Relaxed point defects in SrZnO2 (P3121)

Each is one defect in a periodic cell, named by the atoms that it adds and removes. Nearby atoms may have rearranged, and its site needn't be the most stable one. Unless it was free, the lattice is the bulk crystal's, which may come from another functional.

Zn in place of one O atom (O35Sr18Zn19, charge +2), loosely relaxed in r2SCAN:
72
Lattice="8.5207 4.9194 0 0 9.8389 0 0 0 13.0345" pbc="T T T"
Sr 1.88 3.104 0.015
O 6.503 5.482 0.304
O 3.527 10.418 0.28
O 0.895 5.36 0.382
Zn 4.62 11.792 1.013
Zn 1.679 6.979 1.058
Zn 7.313 6.96 1.188
O 3.484 6.947 1.705
O 6.361 11.861 1.774
O 0.555 1.993 1.947
Sr 4.731 4.851 1.932
Sr 7.764 9.842 2.12
Sr 2.144 9.937 2.264
O 3.435 2.815 2.422
O 0.695 7.96 2.5
O 6.276 7.84 2.796
Zn 7.422 12.854 3.157
Zn 1.735 2.961 3.269
Zn 4.34 7.568 3.262
O 6.293 4.428 3.835
O 0.791 4.349 4.143
O 4.045 9.388 4.073
Sr 7.757 6.37 4.264
Sr 4.804 11.805 4.279
Sr 1.609 6.625 4.416
Zn 5.953 8.956 4.477
O 7.337 11.523 4.635
O 1.68 1.488 4.666
O 4.022 6.432 4.816
Zn 5.108 4.96 5.331
Zn 2.51 9.839 5.508
Zn 7.865 9.794 5.477
O 4.414 3.402 6.237
O 1.554 8.302 6.222
Sr 1.948 3.323 6.489
O 6.539 5.556 6.633
Sr 7.554 13.053 6.57
Sr 4.491 7.916 6.761
O 0.577 5.401 6.896
O 3.677 10.189 7.035
Zn 1.618 6.865 7.645
Zn 4.528 11.76 7.625
Zn 7.387 6.788 7.74
O 0.633 2.129 8.195
O 6.259 12.005 8.402
O 3.343 6.698 8.488
Sr 4.862 4.772 8.623
Sr 1.909 9.878 8.755
Sr 7.565 9.934 8.828
O 6.208 7.832 8.87
O 3.401 2.868 9.022
O 0.604 7.791 9.052
Zn 1.642 2.947 9.756
Zn 4.485 7.792 9.781
Zn 7.4 12.814 9.844
O 6.515 4.534 10.481
O 3.645 9.353 10.498
O 0.666 4.366 10.562
Sr 1.916 6.519 10.84
Sr 4.673 11.558 10.849
Sr 7.446 6.748 11.006
O 1.356 1.502 11.13
O 7.115 11.385 11.222
O 4.378 6.531 11.265
Zn 5.172 4.93 11.893
Zn 2.245 9.822 11.886
Zn 8.012 9.901 12.045
O 1.476 8.234 12.58
O 4.331 3.416 12.687
O 7.1 8.42 12.89
Sr 4.637 8.243 12.991
Sr 7.589 13.133 12.984

Zn in place of one O atom (O35Sr18Zn19, charge +4), loosely relaxed in r2SCAN:
72
Lattice="8.5207 4.9194 0 0 9.8389 0 0 0 13.0345" pbc="T T T"
Sr 2.066 3.021 0.037
Sr 7.477 13.1 0.031
O 1.163 5.3 0.158
O 3.527 10.37 0.329
O 6.401 5.491 0.454
Zn 1.72 6.924 0.98
Zn 7.407 6.933 1.076
Zn 4.565 11.715 1.195
O 3.434 7.084 1.852
Sr 8.15 9.699 1.909
O 0.566 1.956 1.95
O 6.225 11.267 2.036
Sr 4.66 4.89 2.066
Sr 2.021 9.73 2.129
O 3.374 2.878 2.473
O 0.452 7.599 2.459
O 6.45 8.095 2.876
Zn 1.662 2.865 3.323
Zn 4.575 7.719 3.263
Zn 7.227 12.516 3.264
Zn 5.769 9.875 3.415
O 6.251 4.17 3.939
O 3.878 9.492 3.958
O 0.865 4.455 4.071
Sr 7.633 6.281 4.203
Sr 1.995 6.638 4.194
Sr 4.312 11.937 4.613
O 4.332 6.488 4.722
O 1.545 1.617 4.839
O 6.683 11.066 4.78
Zn 8.14 10.038 5.329
Zn 5.148 4.951 5.453
Zn 2.305 9.835 5.494
O 1.486 8.191 5.993
O 4.284 3.6 6.48
O 6.716 5.573 6.515
Sr 4.608 8.103 6.592
Sr 7.528 13.031 6.598
Sr 1.857 3.309 6.733
O 0.523 5.4 6.947
O 3.599 10.346 6.904
Zn 1.648 6.915 7.559
Zn 4.512 11.799 7.733
Zn 7.389 6.724 7.782
O 3.403 6.855 8.306
O 0.582 2.058 8.397
O 6.254 12.026 8.441
O 6.19 7.89 8.741
Sr 4.779 4.829 8.754
Sr 1.982 9.894 8.814
O 0.593 7.857 8.937
Sr 7.529 9.976 8.861
O 3.429 2.816 9.164
Zn 4.496 7.796 9.713
Zn 1.681 2.928 9.872
Zn 7.437 12.858 9.852
O 0.72 4.44 10.425
O 6.542 4.533 10.563
O 3.688 9.309 10.57
Sr 1.876 6.604 10.829
Sr 7.517 6.738 10.897
Sr 4.775 11.514 10.945
O 1.388 1.501 11.222
O 4.353 6.457 11.171
O 7.237 11.406 11.249
Zn 2.273 9.803 11.917
Zn 5.181 4.935 11.96
Zn 8.127 9.845 11.951
O 1.383 8.312 12.693
O 4.568 3.33 12.846
O 7.189 8.389 12.816
Sr 4.696 8.208 12.93

Zn in place of one O atom (O35Sr18Zn19, charge -2), loosely relaxed in r2SCAN:
72
Lattice="8.5207 4.9194 0 0 9.8389 0 0 0 13.0345" pbc="T T T"
Sr 1.794 3.234 0.025
Sr 7.48 12.936 0.054
Sr 4.678 8.161 0.246
O 3.541 10.344 0.318
O 6.438 5.24 0.459
O 0.574 5.336 0.457
Zn 1.591 6.866 0.932
Zn 4.5 11.933 0.898
Zn 7.352 6.842 0.991
O 3.235 6.934 1.793
O 0.522 2.061 1.917
O 6.139 11.69 1.89
Sr 1.862 9.818 2.006
O 3.389 3.05 2.294
Sr 4.77 5.214 2.303
O 0.431 7.916 2.255
O 6.118 7.594 2.369
Sr 7.643 9.742 2.402
Zn 7.307 12.708 3.194
Zn 1.743 2.941 3.28
O 3.274 9.323 3.843
Zn 5.04 8.362 3.872
O 6.481 4.392 3.994
O 1.069 4.57 3.965
Sr 4.565 11.614 4.021
Sr 1.972 6.87 4.075
Sr 7.598 6.534 4.242
O 7.497 11.313 4.591
O 1.509 1.634 4.75
O 4.342 6.549 4.733
Zn 5.175 4.978 5.424
Zn 6.318 9.798 5.434
Zn 2.29 9.841 5.463
Zn 0.076 4.449 5.626
O 4.611 3.266 6.113
O 1.461 8.218 6.206
Sr 7.471 13 6.393
O 6.614 5.609 6.709
Sr 4.488 8.049 6.814
Sr 2.29 2.916 6.874
O 1.088 5.106 7.127
O 3.275 10.374 7.115
Zn 5.112 11.186 7.065
Zn 7.474 7.289 7.311
Zn 1.73 6.819 7.579
O 0.451 2.011 8.498
Sr 4.978 4.698 8.547
O 3.422 6.747 8.547
O 6.142 12.11 8.494
Sr 7.686 10.035 8.75
O 6.199 7.998 8.829
Sr 1.674 9.765 8.804
O 0.548 7.578 9.034
O 3.314 3.13 9.121
Zn 1.615 2.948 9.873
Zn 4.562 7.823 9.857
Zn 7.382 12.797 9.892
O 3.506 9.344 10.384
O 6.537 4.553 10.493
O 0.674 4.429 10.627
Sr 4.603 11.549 10.594
Sr 7.475 6.769 10.677
Sr 1.996 6.499 10.769
O 6.993 11.355 11.228
O 1.351 1.511 11.263
O 4.413 6.586 11.378
Zn 2.3 9.792 11.895
Zn 5.205 4.929 11.954
Zn 7.86 9.839 12.016
O 4.231 3.342 12.446
O 1.365 8.212 12.491
O 7.068 8.203 12.626

Zn in place of one O atom (O35Sr18Zn19, charge +3, atomic moments summing to 0.5 μB), loosely relaxed in r2SCAN:
72
Lattice="8.5207 4.9194 0 0 9.8389 0 0 0 13.0345" pbc="T T T"
Sr 2.042 2.998 0.025
Sr 7.472 13.09 0.03
O 1.158 5.3 0.152
O 6.423 5.466 0.438
O 3.481 10.391 0.352
Zn 1.718 6.916 1.009
Zn 7.361 6.938 1.113
Zn 4.564 11.721 1.194
O 3.447 7.096 1.812
O 0.558 1.95 1.938
Sr 8.144 9.701 1.912
O 6.208 11.246 2.044
Sr 4.67 4.928 2.054
Sr 1.986 9.71 2.164
O 3.382 2.917 2.46
O 0.468 7.555 2.497
O 6.352 8.044 2.751
Zn 1.664 2.875 3.295
Zn 4.473 7.706 3.313
Zn 7.224 12.502 3.278
Zn 5.821 9.826 3.482
O 6.291 4.227 3.905
O 3.903 9.508 3.971
O 0.746 4.363 4.099
Sr 7.639 6.399 4.269
Sr 1.817 6.53 4.389
Sr 4.35 11.934 4.575
O 1.589 1.593 4.79
O 4.231 6.464 4.759
O 6.755 11.101 4.752
Zn 5.181 4.957 5.428
Zn 7.882 9.663 5.457
Zn 2.356 9.848 5.5
O 1.512 8.258 6.077
O 4.278 3.595 6.433
Sr 1.84 3.358 6.649
O 6.686 5.507 6.601
Sr 4.661 8.128 6.596
Sr 7.564 12.955 6.553
O 0.567 5.521 6.814
O 3.638 10.348 6.923
Zn 1.687 6.923 7.604
Zn 7.415 6.85 7.663
Zn 4.514 11.838 7.718
O 0.617 2.092 8.336
O 3.447 6.865 8.33
O 6.274 12.02 8.429
Sr 4.863 4.858 8.682
O 6.228 7.869 8.823
Sr 1.97 9.898 8.784
Sr 7.583 9.972 8.773
O 0.63 7.837 9.001
O 3.47 2.881 9.161
Zn 4.51 7.812 9.747
Zn 1.7 2.949 9.825
Zn 7.445 12.846 9.853
O 0.725 4.453 10.401
O 6.542 4.522 10.561
O 3.676 9.332 10.571
Sr 1.9 6.597 10.867
Sr 7.522 6.738 10.874
Sr 4.769 11.538 10.908
O 1.405 1.504 11.17
O 4.371 6.502 11.232
O 7.216 11.402 11.255
Zn 2.258 9.803 11.916
Zn 8.123 9.842 11.927
Zn 5.183 4.94 11.953
O 1.367 8.319 12.714
O 4.557 3.325 12.828
O 7.211 8.379 12.8
Sr 4.716 8.251 12.983

Zn in place of one O atom (O35Sr18Zn19, charge -1, atomic moments summing to 0.6 μB), loosely relaxed in r2SCAN:
72
Lattice="8.5207 4.9194 0 0 9.8389 0 0 0 13.0345" pbc="T T T"
Sr 7.624 13.057 0.041
Sr 1.752 3.128 0.081
O 6.43 5.302 0.381
O 3.562 10.356 0.37
O 0.714 5.341 0.519
Zn 4.524 11.94 0.878
Zn 7.344 6.844 1.038
Zn 1.669 6.909 1.045
O 3.386 7.199 1.82
O 6.184 11.842 1.826
O 0.541 1.833 1.906
Sr 4.641 5.101 2.03
O 3.319 3.027 2.281
Sr 2.112 9.785 2.256
Sr 7.498 9.777 2.317
O 0.545 7.956 2.362
O 6.207 7.64 2.506
Zn 7.324 12.913 3.117
Zn 1.671 2.871 3.242
Zn 4.505 7.862 3.392
O 6.193 4.457 3.802
O 0.687 4.306 3.958
O 3.764 9.493 4.097
Sr 4.644 11.854 4.056
Sr 7.632 6.413 4.157
Sr 1.526 6.53 4.418
O 7.44 11.628 4.574
O 1.611 1.516 4.673
O 4.038 6.483 4.76
Zn 5.074 5.002 5.37
Zn 2.391 9.819 5.518
Zn 6.484 10.238 5.547
Zn 8.358 8.853 5.69
O 4.544 3.334 6.2
O 1.425 8.283 6.23
O 6.535 5.584 6.641
Sr 4.631 8.099 6.604
Sr 7.477 13.124 6.555
O 0.942 5.2 6.823
Sr 2.247 2.903 6.93
Zn 5.038 11.33 7.137
O 3.33 10.385 7.195
Zn 7.576 7.134 7.314
Zn 1.727 6.787 7.544
O 3.444 6.858 8.407
O 0.5 1.849 8.586
Sr 4.968 4.801 8.561
O 6.144 12.093 8.557
O 6.252 7.965 8.744
Sr 7.695 10 8.686
Sr 1.78 9.656 8.866
O 0.567 7.477 9.045
O 3.29 3.255 9.17
Zn 4.582 7.884 9.718
Zn 1.614 2.886 9.921
Zn 7.423 12.747 9.933
O 6.609 4.539 10.47
O 3.636 9.359 10.516
O 0.607 4.392 10.59
Sr 4.613 11.627 10.627
Sr 7.477 6.793 10.705
Sr 2.063 6.391 10.76
O 4.51 6.551 11.197
O 1.355 1.475 11.305
O 7 11.406 11.346
Zn 5.246 4.901 11.868
Zn 2.298 9.792 11.97
Zn 7.94 9.899 12.061
O 4.176 3.441 12.514
O 1.514 8.111 12.475
O 7.13 8.285 12.743
Sr 4.699 8.221 13.003
